Relaxed structures from a DFT study of interstitial Li at the antiphase boundary on (110) in AlAs (F-43m)

They can include metastable forms and reference structures, such as a clean host or a free molecule. Learned potentials proposed many of the starting structures, and made any amorphous part.

A guest at one site (Al108As108Li, charge +1), relaxed in r2SCAN:
217
Lattice="0 11.3577 0 -12.0466 0 0 0 0 36.3408" pbc="T T T"
Al -10.04 3.064 0.851
Al -6.024 3.054 0.888
Al -2.009 3.054 0.888
As -8.031 4.474 0.888
As -4.017 4.472 0.884
As -0.003 4.474 0.888
Al -10.04 8.73 0.884
Al -6.021 8.724 0.887
Al -2.013 8.724 0.887
As -8.027 10.14 0.872
As -4.017 10.15 0.887
As -0.006 10.14 0.872
As -10.04 1.579 2.833
Al -8.01 0.191 2.864
Al -4.017 0.226 2.872
Al -0.024 0.191 2.864
As -6.028 1.64 2.919
As -2.006 1.64 2.919
Al -12.042 5.894 2.882
Al -8.038 5.894 2.882
Al -4.017 5.893 2.876
As -10.04 7.312 2.914
As -6.027 7.307 2.921
As -2.007 7.307 2.921
Al -10.04 2.997 4.781
Al -6.023 3.071 4.925
Al -2.01 3.071 4.926
As -12.027 4.476 4.899
As -8.052 4.476 4.899
As -4.017 4.485 4.878
Al -10.041 8.741 4.913
Al -6.021 8.773 4.898
Al -2.013 8.773 4.898
As -12.041 10.159 4.879
As -8.04 10.159 4.879
As -4.017 10.176 4.871
As -10.039 1.541 6.87
As -6.021 1.546 6.89
As -2.012 1.546 6.89
As -10.041 7.198 6.897
As -5.969 7.278 6.898
As -2.066 7.277 6.898
Al -8.02 0.083 6.979
Al -4.016 0.082 6.982
Al -0.012 0.083 6.979
Al -4.017 5.746 6.987
Al -7.925 5.831 6.988
Al -0.11 5.831 6.988
Li -10.041 4.32 7.074
Al -7.988 4.19 9
Al -4.018 4.182 8.98
Al -0.047 4.19 9
Al -12.04 9.862 8.968
Al -8.039 9.862 8.968
Al -4.016 9.88 8.983
As -10.041 2.718 9.074
As -6.014 2.708 9.058
As -2.021 2.708 9.058
As -10.04 8.388 9.059
As -6.021 8.416 9.078
As -2.012 8.416 9.078
Al -6.026 1.189 11.04
Al -2.008 1.189 11.04
Al -10.04 6.873 11.037
Al -6.016 6.873 11.039
Al -2.016 6.873 11.039
Al -10.04 1.174 11.068
As -8.029 5.471 11.081
As -4.016 5.46 11.076
As -0.003 5.471 11.081
As -8.032 11.138 11.07
As -4.017 11.148 11.082
As -0.001 11.138 11.07
As -10.04 2.638 13.036
As -6.024 2.63 13.034
As -2.009 2.63 13.034
As -10.04 8.309 13.033
As -6.024 8.312 13.034
As -2.01 8.312 13.034
Al -8.027 4.047 13.078
Al -4.016 4.047 13.076
Al -0.006 4.047 13.078
Al -8.033 9.726 13.075
Al -4.017 9.729 13.078
Al -0.001 9.726 13.075
Al -10.04 1.206 15.061
Al -6.024 1.207 15.06
Al -2.009 1.207 15.06
As -8.032 5.471 15.065
As -4.017 5.469 15.065
As -0.002 5.471 15.065
Al -10.04 6.886 15.059
Al -6.023 6.888 15.059
Al -2.01 6.888 15.059
As -8.032 11.148 15.064
As -4.016 11.149 15.068
As -0.001 11.148 15.064
As -10.04 2.628 17.065
As -6.024 2.627 17.065
As -2.009 2.627 17.065
Al -8.032 4.046 17.07
Al -4.017 4.046 17.07
Al -0.002 4.046 17.07
As -10.04 8.306 17.065
As -6.024 8.306 17.065
As -2.009 8.306 17.065
Al -8.032 9.725 17.07
Al -4.017 9.725 17.072
Al -0.001 9.725 17.07
Al -10.04 1.204 19.083
Al -6.024 1.204 19.084
Al -2.009 1.205 19.084
As -8.032 5.467 19.063
As -4.017 5.467 19.063
As -0.001 5.467 19.063
Al -10.04 6.883 19.083
Al -6.024 6.883 19.084
Al -2.009 6.883 19.084
As -8.032 11.145 19.063
As -4.017 11.146 19.064
As -0.001 11.146 19.063
As -10.04 2.625 21.096
As -6.024 2.625 21.097
As -2.009 2.625 21.097
Al -8.032 4.041 21.063
Al -4.017 4.041 21.063
Al -0.001 4.041 21.063
As -10.04 8.304 21.096
As -6.024 8.304 21.097
As -2.009 8.304 21.097
Al -8.032 9.719 21.063
Al -4.017 9.72 21.064
Al -0.001 9.719 21.063
Al -10.04 1.181 23.101
Al -6.024 1.181 23.102
Al -2.009 1.181 23.102
As -8.032 5.457 23.051
As -4.017 5.457 23.051
As -0.001 5.457 23.051
Al -10.04 6.86 23.102
Al -6.024 6.86 23.102
Al -2.009 6.86 23.102
As -8.032 11.135 23.051
As -4.017 11.136 23.052
As -0.001 11.135 23.051
As -10.04 2.717 25.06
As -6.024 2.716 25.061
As -2.009 2.716 25.061
As -10.04 8.395 25.061
As -6.024 8.395 25.061
As -2.009 8.395 25.061
Al -8.032 4.174 25.153
Al -4.017 4.174 25.153
Al -0.001 4.174 25.153
Al -8.032 9.853 25.152
Al -4.017 9.853 25.153
Al -0.001 9.853 25.152
Al -8.032 0.086 27.13
Al -4.017 0.086 27.132
Al -0.001 0.086 27.13
Al -8.032 5.764 27.132
Al -4.017 5.764 27.131
Al -0.001 5.764 27.132
As -10.04 1.544 27.222
As -6.024 1.544 27.224
As -2.009 1.544 27.224
As -10.04 7.222 27.223
As -6.024 7.222 27.224
As -2.009 7.222 27.223
Al -10.04 3.08 29.179
Al -6.024 3.079 29.182
Al -2.009 3.079 29.182
As -8.032 4.482 29.235
As -4.017 4.482 29.234
As -0.001 4.482 29.235
Al -10.04 8.757 29.182
Al -6.024 8.757 29.182
Al -2.009 8.757 29.182
As -8.032 10.16 29.233
As -4.017 10.161 29.235
As -0.001 10.16 29.233
Al -8.032 0.219 31.219
Al -4.017 0.219 31.222
Al -0.001 0.219 31.219
As -10.04 1.634 31.183
As -6.025 1.634 31.189
As -2.009 1.634 31.189
Al -8.032 5.898 31.223
Al -4.017 5.897 31.221
Al -0.002 5.898 31.223
As -10.04 7.313 31.189
As -6.024 7.313 31.189
As -2.009 7.313 31.189
Al -10.04 3.057 33.191
Al -6.024 3.054 33.201
Al -2.009 3.054 33.201
As -8.032 4.472 33.225
As -4.017 4.47 33.221
As -0.002 4.472 33.225
Al -10.04 8.734 33.2
Al -6.023 8.734 33.201
Al -2.01 8.734 33.201
As -8.031 10.15 33.22
As -4.017 10.152 33.224
As -0.002 10.15 33.22
Al -8.029 0.213 35.211
Al -4.017 0.212 35.218
Al -0.005 0.213 35.211
As -10.04 1.629 35.205
As -6.023 1.634 35.223
As -2.01 1.634 35.223
Al -8.031 5.895 35.217
Al -4.017 5.888 35.214
Al -0.003 5.895 35.217
As -10.04 7.311 35.22
As -6.022 7.31 35.22
As -2.012 7.31 35.22

A guest at one site (Al108As108Li, charge +1), relaxed in r2SCAN:
217
Lattice="0 11.3577 0 -12.0466 0 0 0 0 36.3408" pbc="T T T"
Al -10.032 3.054 0.884
Al -6.031 3.054 0.884
Al -2.009 3.055 0.883
As -12.045 4.468 0.866
As -8.032 4.478 0.878
As -4.019 4.468 0.866
Al -10.033 8.736 0.883
Al -6.031 8.736 0.883
Al -2.009 8.763 0.853
As -12.04 10.156 0.882
As -8.032 10.16 0.881
As -4.023 10.156 0.882
Al -12.004 5.894 2.837
Al -4.061 5.894 2.837
Al -12.041 0.218 2.875
Al -8.032 0.218 2.879
Al -4.023 0.218 2.875
As -10.039 1.642 2.915
As -6.025 1.641 2.915
As -2.009 1.625 2.901
Al -8.032 5.893 2.871
As -10.027 7.327 2.919
As -6.037 7.327 2.919
As -2.009 7.333 2.903
Al -6.061 3.05 4.932
Al -2.008 2.999 4.928
Al -10.003 3.05 4.932
As -12.031 4.465 4.879
As -8.032 4.499 4.883
As -4.032 4.465 4.879
Li -2.009 5.868 4.887
Al -10.033 8.761 4.929
Al -6.03 8.761 4.929
Al -2.008 8.816 4.94
As -12.033 10.177 4.879
As -8.032 10.171 4.879
As -4.03 10.177 4.88
As -10.039 1.547 6.904
As -6.026 1.547 6.904
As -2.009 1.527 6.914
As -10.028 7.238 6.896
As -6.035 7.238 6.897
As -2.008 7.274 6.947
Al -12.039 0.08 6.995
Al -8.032 0.081 6.991
Al -4.025 0.08 6.995
Al -12.016 5.773 7.026
Al -8.031 5.763 7
Al -4.047 5.773 7.025
Al -12.045 4.169 8.991
Al -8.032 4.18 8.983
Al -4.018 4.169 8.991
Al -12.029 9.865 8.985
Al -8.033 9.86 8.98
Al -4.035 9.866 8.986
As -10.036 2.717 9.068
As -6.027 2.717 9.068
As -2.008 2.717 9.066
As -10.036 8.393 9.07
As -6.029 8.394 9.07
As -2.009 8.424 9.118
Al -10.037 1.184 11.04
Al -6.027 1.184 11.04
Al -2.008 1.185 11.04
Al -10.037 6.86 11.041
Al -6.027 6.86 11.041
As -12.044 5.454 11.081
As -8.032 5.455 11.08
As -4.02 5.454 11.081
Al -2.009 6.847 11.06
As -8.032 11.136 11.078
As -4.017 11.14 11.082
As 0 11.14 11.081
As -10.039 2.625 13.036
As -6.025 2.624 13.036
As -2.009 2.625 13.035
As -10.039 8.304 13.034
As -6.025 8.304 13.034
As -2.009 8.307 13.039
Al -8.032 4.04 13.079
Al -4.018 4.038 13.08
Al 0 4.038 13.08
Al -12.045 9.72 13.078
Al -8.032 9.72 13.076
Al -4.019 9.72 13.078
Al -10.039 1.202 15.059
Al -6.025 1.202 15.059
Al -2.009 1.202 15.059
As -8.032 5.465 15.067
As -4.017 5.465 15.067
As 0 5.465 15.067
Al -10.039 6.882 15.058
Al -6.024 6.882 15.059
Al -2.009 6.88 15.062
As -8.032 11.142 15.067
As -4.017 11.143 15.068
As -0.001 11.143 15.068
As -10.039 2.623 17.066
As -6.024 2.623 17.066
As -2.009 2.623 17.065
Al -8.032 4.042 17.07
Al -4.017 4.042 17.07
Al -0.001 4.042 17.07
As -10.04 8.302 17.066
As -6.024 8.302 17.066
As -2.009 8.302 17.067
Al -8.032 9.72 17.07
Al -4.017 9.721 17.071
Al 0 9.721 17.071
Al -10.04 1.202 19.083
Al -6.024 1.202 19.083
Al -2.009 1.202 19.083
As -8.032 5.464 19.064
As -4.016 5.464 19.064
As -0.001 5.464 19.064
Al -10.04 6.88 19.083
Al -6.024 6.88 19.083
Al -2.009 6.88 19.084
As -8.032 11.143 19.064
As -4.016 11.143 19.064
As -0.001 11.143 19.064
As -10.04 2.624 21.097
As -6.024 2.624 21.097
As -2.009 2.624 21.097
Al -8.032 4.039 21.062
Al -4.016 4.039 21.062
Al -0.001 4.039 21.062
As -10.04 8.303 21.096
As -6.024 8.303 21.096
As -2.009 8.303 21.097
Al -8.032 9.718 21.062
Al -4.016 9.718 21.062
Al -0.001 9.718 21.062
Al -10.04 1.181 23.1
Al -6.024 1.181 23.1
Al -2.009 1.181 23.1
As -8.032 5.456 23.051
As -4.016 5.456 23.051
As -0.001 5.456 23.051
Al -10.04 6.859 23.1
Al -6.024 6.859 23.1
Al -2.009 6.859 23.1
As -8.032 11.135 23.051
As -4.016 11.135 23.051
As -0.001 11.135 23.051
As -10.039 2.717 25.06
As -6.024 2.717 25.06
As -2.008 2.717 25.06
As -10.039 8.396 25.06
As -6.024 8.396 25.06
As -2.008 8.396 25.061
Al -8.032 4.175 25.151
Al -4.016 4.175 25.151
Al -0.001 4.175 25.151
Al -8.032 9.854 25.151
Al -4.016 9.854 25.151
Al -0.001 9.854 25.151
Al -8.032 0.087 27.128
Al -4.016 0.087 27.129
Al -0.001 0.087 27.129
Al -8.032 5.766 27.129
Al -4.016 5.766 27.128
Al -0.001 5.766 27.128
As -10.04 1.545 27.223
As -6.024 1.545 27.223
As -2.009 1.545 27.223
As -10.04 7.224 27.222
As -6.024 7.224 27.222
As -2.009 7.224 27.223
Al -10.04 3.081 29.179
Al -6.024 3.081 29.179
Al -2.009 3.081 29.179
As -8.032 4.484 29.232
As -4.016 4.484 29.232
As -0.001 4.484 29.232
Al -10.039 8.76 29.179
Al -6.024 8.76 29.179
Al -2.009 8.76 29.179
As -8.032 10.163 29.232
As -4.016 10.163 29.233
As -0.001 10.163 29.233
Al -8.032 0.223 31.217
Al -4.016 0.223 31.218
Al -0.001 0.223 31.218
As -10.04 1.638 31.187
As -6.024 1.638 31.187
As -2.009 1.638 31.187
Al -8.032 5.901 31.217
Al -4.017 5.901 31.216
Al 0 5.902 31.216
As -10.039 7.317 31.187
As -6.024 7.317 31.187
As -2.009 7.316 31.188
Al -10.039 3.059 33.197
Al -6.025 3.059 33.197
Al -2.009 3.059 33.197
As -8.032 4.475 33.22
As -4.016 4.476 33.218
As -0.001 4.476 33.218
Al -10.039 8.739 33.196
Al -6.025 8.739 33.196
Al -2.009 8.74 33.196
As -8.032 10.155 33.22
As -4.017 10.155 33.221
As 0 10.155 33.221
Al -8.032 0.217 35.211
Al -4.018 0.219 35.211
Al 0 0.219 35.211
As -10.039 1.637 35.219
As -6.025 1.637 35.219
As -2.009 1.637 35.219
Al -12.042 5.899 35.205
Al -8.032 5.897 35.21
Al -4.022 5.899 35.205
As -10.037 7.319 35.218
As -6.027 7.319 35.218
As -2.009 7.313 35.218

A guest at one site (Al108As108Li, charge +1), relaxed in r2SCAN:
217
Lattice="0 11.3577 0 -12.0466 0 0 0 0 36.3408" pbc="T T T"
Al -10.039 3.059 0.9
Al -6.023 3.059 0.9
Al -2.008 3.059 0.9
As -8.031 4.475 0.887
As -4.015 4.475 0.887
As 0 4.475 0.887
Al -10.039 8.738 0.901
Al -6.023 8.738 0.9
Al -2.008 8.738 0.901
As -8.031 10.154 0.887
As -4.016 10.154 0.887
As 0 10.154 0.887
Al -8.031 0.221 2.88
Al -4.016 0.221 2.881
Al 0 0.221 2.881
As -10.039 1.636 2.919
As -6.023 1.636 2.919
As -2.008 1.636 2.919
Al -8.031 5.9 2.881
Al -4.016 5.9 2.881
Al 0 5.9 2.881
As -10.039 7.315 2.92
As -6.023 7.315 2.919
As -2.008 7.315 2.92
Al -10.039 3.08 4.916
Al -6.023 3.08 4.917
Al -2.008 3.08 4.916
As -8.031 4.483 4.874
As -4.015 4.483 4.874
As 0 4.483 4.874
Al -10.039 8.759 4.918
Al -6.023 8.758 4.917
Al -2.008 8.759 4.918
As -8.031 10.162 4.874
As -4.016 10.162 4.874
As 0 10.162 4.875
As -10.039 1.543 6.881
As -6.023 1.543 6.882
As -2.008 1.543 6.881
As -10.039 7.222 6.883
As -6.023 7.222 6.882
As -2.008 7.222 6.883
Al -8.031 0.085 6.97
Al -4.016 0.085 6.97
Al 0 0.086 6.97
Al -8.031 5.764 6.97
Al -4.016 5.764 6.97
Al 0 5.764 6.97
Al -8.031 4.174 8.948
Al -4.016 4.174 8.948
Al 0 4.173 8.948
Al -8.031 9.852 8.947
Al -4.016 9.852 8.947
Al 0 9.85 8.948
As -10.039 2.715 9.043
As -6.023 2.715 9.045
As -2.008 2.715 9.043
As -10.039 8.394 9.046
As -6.023 8.394 9.044
As -2.008 8.394 9.046
Al -10.033 1.179 10.992
Al -6.023 1.181 10.997
Al -2.013 1.179 10.992
Al -10.038 6.858 10.999
Al -6.023 6.86 10.998
Al -2.009 6.858 10.999
As -8.03 5.456 11.056
As -4.017 5.456 11.056
As 0 5.456 11.057
As -8.029 11.132 11.056
As -4.018 11.133 11.056
As 0 11.14 11.056
As -10.036 2.631 13
As -6.024 2.62 13.012
As -2.011 2.631 12.999
Al -8.024 4.044 13.04
Al -4.023 4.044 13.04
Al 0 4.043 13.041
As -10.032 8.299 13.017
As -6.023 8.295 13.015
As -2.014 8.299 13.017
Al -8.025 9.717 13.038
Al -4.022 9.718 13.039
Al 0 9.693 13.009
Al -9.994 1.205 14.988
Al -6.023 1.209 15.027
Al -2.052 1.205 14.988
As -8.03 5.461 15.049
As -4.016 5.461 15.049
As 0 5.472 15.04
Al -10.033 6.883 15.032
Al -6.023 6.886 15.035
Al -2.013 6.884 15.031
As 0 11.127 15.036
As -8.017 11.13 15.052
As -4.029 11.13 15.052
Li 0 1.2 17.06
As -10.02 2.633 17.059
As -6.023 2.61 17.059
As -2.026 2.633 17.059
Al -7.996 4.072 17.059
Al -4.05 4.072 17.059
Al 0 4.11 17.059
As -10.024 8.288 17.059
As -6.023 8.296 17.059
As -2.022 8.288 17.059
Al -8.025 9.722 17.059
Al -4.021 9.722 17.059
Al 0 9.66 17.059
Al -9.994 1.204 19.13
Al -6.023 1.209 19.092
Al -2.053 1.204 19.13
As -8.03 5.461 19.07
As -4.016 5.461 19.07
As 0 5.473 19.078
Al -10.033 6.884 19.087
Al -6.023 6.886 19.083
Al -2.013 6.884 19.087
As -8.017 11.13 19.066
As -4.029 11.13 19.066
As 0 11.127 19.083
As -10.036 2.63 21.118
As -6.023 2.62 21.106
As -2.011 2.63 21.119
Al -8.023 4.044 21.078
Al -4.023 4.044 21.078
Al 0 4.042 21.077
As -10.032 8.299 21.102
As -6.023 8.295 21.104
As -2.015 8.299 21.102
Al -8.025 9.718 21.08
Al -4.022 9.718 21.08
Al 0 9.693 21.109
Al -10.033 1.179 23.126
Al -6.024 1.181 23.121
Al -2.013 1.179 23.127
As -8.03 5.456 23.063
As -4.016 5.456 23.062
As 0 5.455 23.061
Al -10.038 6.858 23.119
Al -6.023 6.86 23.12
Al -2.009 6.858 23.119
As -8.029 11.133 23.063
As -4.018 11.133 23.063
As 0 11.139 23.063
As -10.039 2.715 25.076
As -6.023 2.715 25.074
As -2.008 2.715 25.076
As -10.038 8.393 25.072
As -6.023 8.393 25.074
As -2.008 8.393 25.072
Al -8.03 4.173 25.17
Al -4.016 4.173 25.17
Al 0 4.173 25.17
Al -8.03 9.851 25.171
Al -4.016 9.851 25.171
Al 0 9.85 25.17
Al -8.031 0.085 27.149
Al -4.016 0.084 27.149
Al 0 0.085 27.148
Al -8.031 5.764 27.148
Al -4.016 5.764 27.148
Al 0 5.764 27.148
As -10.039 1.542 27.238
As -6.023 1.543 27.236
As -2.008 1.542 27.238
As -10.039 7.222 27.236
As -6.023 7.221 27.237
As -2.008 7.222 27.236
Al -10.039 3.08 29.202
Al -6.023 3.079 29.201
Al -2.008 3.08 29.202
As -8.031 4.483 29.244
As -4.015 4.483 29.244
As 0 4.483 29.244
Al -10.039 8.758 29.201
Al -6.023 8.758 29.201
Al -2.008 8.758 29.201
As -8.031 10.161 29.245
As -4.016 10.161 29.245
As 0 10.161 29.244
Al -8.031 0.221 31.238
Al -4.016 0.221 31.238
Al 0 0.221 31.237
As -10.039 1.636 31.199
As -6.023 1.636 31.199
As -2.008 1.636 31.199
Al -8.031 5.9 31.238
Al -4.016 5.9 31.238
Al 0 5.9 31.238
As -10.039 7.315 31.199
As -6.023 7.315 31.199
As -2.008 7.315 31.199
Al -10.039 3.059 33.218
Al -6.023 3.059 33.218
Al -2.008 3.059 33.218
As -8.031 4.475 33.231
As -4.015 4.475 33.231
As 0 4.475 33.231
Al -10.039 8.738 33.218
Al -6.023 8.738 33.218
Al -2.008 8.738 33.218
As -8.031 10.154 33.231
As -4.016 10.154 33.231
As 0 10.154 33.231
Al -8.031 0.219 35.23
Al -4.016 0.219 35.23
Al 0 0.219 35.23
As -10.039 1.638 35.23
As -6.023 1.638 35.23
As -2.008 1.638 35.23
Al -8.031 5.898 35.23
Al -4.016 5.898 35.23
Al 0 5.898 35.23
As -10.039 7.317 35.23
As -6.023 7.316 35.23
As -2.008 7.317 35.23

A guest at one site (Al108As108Li, charge +1), relaxed in r2SCAN:
217
Lattice="0 11.3577 0 -12.0466 0 0 0 0 36.3408" pbc="T T T"
Al -10.028 3.062 0.904
Al -6.018 3.055 0.905
Al -2.009 3.062 0.904
As -12.042 4.503 0.89
As -8.024 4.475 0.889
As -4.013 4.476 0.889
Li -12.042 7.31 0.892
Al -6.018 8.712 0.905
Al -9.916 8.821 0.905
Al -2.12 8.821 0.905
As -12.041 10.131 0.889
As -7.96 10.215 0.889
As -4.076 10.215 0.889
Al -12.042 0.211 2.901
Al -8.02 0.243 2.919
Al -4.017 0.243 2.919
As -10.041 1.64 2.921
As -1.995 1.64 2.921
As -6.018 1.659 2.938
Al -8.026 5.891 2.887
Al -4.01 5.891 2.887
As -10.052 7.316 2.907
As -6.018 7.315 2.931
As -1.984 7.316 2.907
Al -12.041 5.806 3.02
Al -6.018 3.095 4.947
As -8.032 4.493 4.886
As -4.004 4.493 4.886
Al -10.041 8.758 4.941
Al -6.019 8.756 4.943
Al -1.996 8.758 4.941
As -12.042 10.164 4.89
As -8.029 10.158 4.883
As -4.008 10.158 4.883
Al -10.01 3.051 4.952
Al -2.026 3.051 4.952
As -12.041 4.425 4.971
As -10.027 1.53 6.91
As -6.018 1.549 6.894
As -2.009 1.53 6.91
As -10.032 7.225 6.899
As -6.019 7.224 6.9
As -2.006 7.225 6.899
Al -12.041 0.082 7.003
Al -8.017 0.076 6.999
Al -4.019 0.076 6.999
Al -12.042 5.78 7.037
Al -8.026 5.764 7
Al -4.011 5.765 7
Al -12.042 4.17 8.995
Al -8.025 4.172 8.978
Al -4.013 4.172 8.978
Al -8.02 9.849 8.98
Al -4.016 9.849 8.98
Al -12.041 9.852 8.981
As -10.032 2.714 9.067
As -6.019 2.712 9.063
As -2.005 2.714 9.067
As -10.032 8.396 9.064
As -6.018 8.386 9.068
As -2.004 8.396 9.064
Al -10.033 1.178 11.034
Al -6.019 1.178 11.032
Al -2.004 1.178 11.034
Al -10.033 6.857 11.032
Al -6.018 6.853 11.035
Al -2.004 6.857 11.032
As -12.042 5.454 11.084
As -8.027 5.451 11.075
As -4.01 5.451 11.075
As -12.042 11.133 11.076
As -8.026 11.132 11.075
As -4.011 11.132 11.075
As -10.034 2.62 13.031
As -6.018 2.621 13.029
As -2.003 2.62 13.031
As -10.034 8.3 13.029
As -6.018 8.299 13.029
As -2.003 8.3 13.029
Al -12.042 4.035 13.076
Al -8.027 4.035 13.071
Al -4.01 4.035 13.071
Al -12.042 9.715 13.07
Al -8.026 9.715 13.07
Al -4.011 9.715 13.07
Al -10.034 1.197 15.052
Al -6.018 1.198 15.05
Al -2.003 1.197 15.052
As -12.042 5.461 15.066
As -8.026 5.461 15.062
As -4.011 5.461 15.062
Al -10.034 6.877 15.051
Al -6.018 6.877 15.051
Al -2.003 6.877 15.05
As -12.042 11.139 15.063
As -8.026 11.139 15.063
As -4.011 11.139 15.062
As -10.034 2.619 17.061
As -6.018 2.619 17.061
As -2.003 2.619 17.061
Al -12.042 4.038 17.064
Al -8.026 4.038 17.063
Al -4.011 4.038 17.063
As -10.034 8.298 17.061
As -6.018 8.298 17.061
As -2.003 8.298 17.061
Al -12.042 9.717 17.063
Al -8.026 9.717 17.063
Al -4.011 9.717 17.063
Al -10.034 1.198 19.075
Al -6.018 1.199 19.075
Al -2.003 1.198 19.075
As -12.042 5.461 19.06
As -8.026 5.46 19.06
As -4.011 5.46 19.06
Al -10.034 6.877 19.075
Al -6.018 6.877 19.075
Al -2.003 6.877 19.075
As -12.042 11.139 19.06
As -8.026 11.139 19.06
As -4.011 11.139 19.06
As -10.034 2.621 21.092
As -6.018 2.621 21.093
As -2.003 2.621 21.092
Al -12.042 4.036 21.054
Al -8.026 4.036 21.055
Al -4.011 4.036 21.055
As -10.034 8.3 21.093
As -6.018 8.3 21.092
As -2.003 8.3 21.092
Al -12.042 9.714 21.055
Al -8.026 9.715 21.055
Al -4.011 9.715 21.055
As -12.042 5.454 23.044
As -8.026 5.453 23.047
As -4.011 5.453 23.047
As -12.042 11.131 23.047
As -8.026 11.132 23.047
As -4.011 11.132 23.047
Al -10.034 1.177 23.092
Al -6.018 1.178 23.093
Al -2.003 1.177 23.092
Al -10.034 6.857 23.093
Al -6.018 6.856 23.092
Al -2.003 6.857 23.093
As -10.034 2.714 25.055
As -6.018 2.715 25.057
As -2.003 2.714 25.055
Al -12.042 4.172 25.14
Al -8.027 4.172 25.145
Al -4.01 4.172 25.145
As -10.034 8.394 25.057
As -6.018 8.393 25.056
As -2.003 8.394 25.057
Al -12.042 9.851 25.145
Al -8.026 9.851 25.145
Al -4.011 9.851 25.145
Al -12.042 0.085 27.123
Al -8.025 0.085 27.123
Al -4.012 0.085 27.123
Al -12.042 5.765 27.114
Al -8.027 5.762 27.124
Al -4.01 5.762 27.124
As -10.033 1.542 27.218
As -6.018 1.544 27.22
As -2.004 1.542 27.218
As -10.033 7.221 27.221
As -6.018 7.218 27.218
As -2.003 7.221 27.221
Al -10.03 3.078 29.171
Al -6.018 3.076 29.177
Al -2.006 3.078 29.171
As -12.042 4.478 29.216
As -8.025 4.483 29.233
As -4.012 4.483 29.233
Al -10.032 8.758 29.175
Al -6.018 8.752 29.173
Al -2.004 8.759 29.175
As -12.042 10.159 29.229
As -8.023 10.158 29.228
As -4.014 10.158 29.228
Al -12.042 0.219 31.21
Al -8.022 0.212 31.214
Al -4.015 0.212 31.214
As -10.028 1.626 31.178
As -6.018 1.637 31.192
As -2.008 1.626 31.178
Al -12.042 5.91 31.183
Al -8.026 5.9 31.216
Al -4.011 5.9 31.216
As -10.032 7.319 31.192
As -6.018 7.316 31.19
As -2.004 7.319 31.192
As -12.041 4.422 33.145
Al -10.012 3.032 33.192
Al -2.024 3.032 33.192
Al -6.018 3.071 33.196
As -8.031 4.483 33.224
As -4.005 4.483 33.224
Al -10.041 8.739 33.203
Al -6.018 8.735 33.202
Al -1.996 8.74 33.203
As -12.042 10.158 33.221
As -8.028 10.151 33.226
As -4.008 10.151 33.226
Al -12.041 5.807 35.102
Al -12.042 0.209 35.217
Al -8.02 0.24 35.198
Al -4.017 0.24 35.198
As -10.041 1.641 35.232
As -1.995 1.641 35.232
As -6.018 1.66 35.217
Al -8.026 5.888 35.23
Al -4.011 5.888 35.23
As -10.051 7.318 35.246
As -6.018 7.316 35.224
As -1.985 7.318 35.246
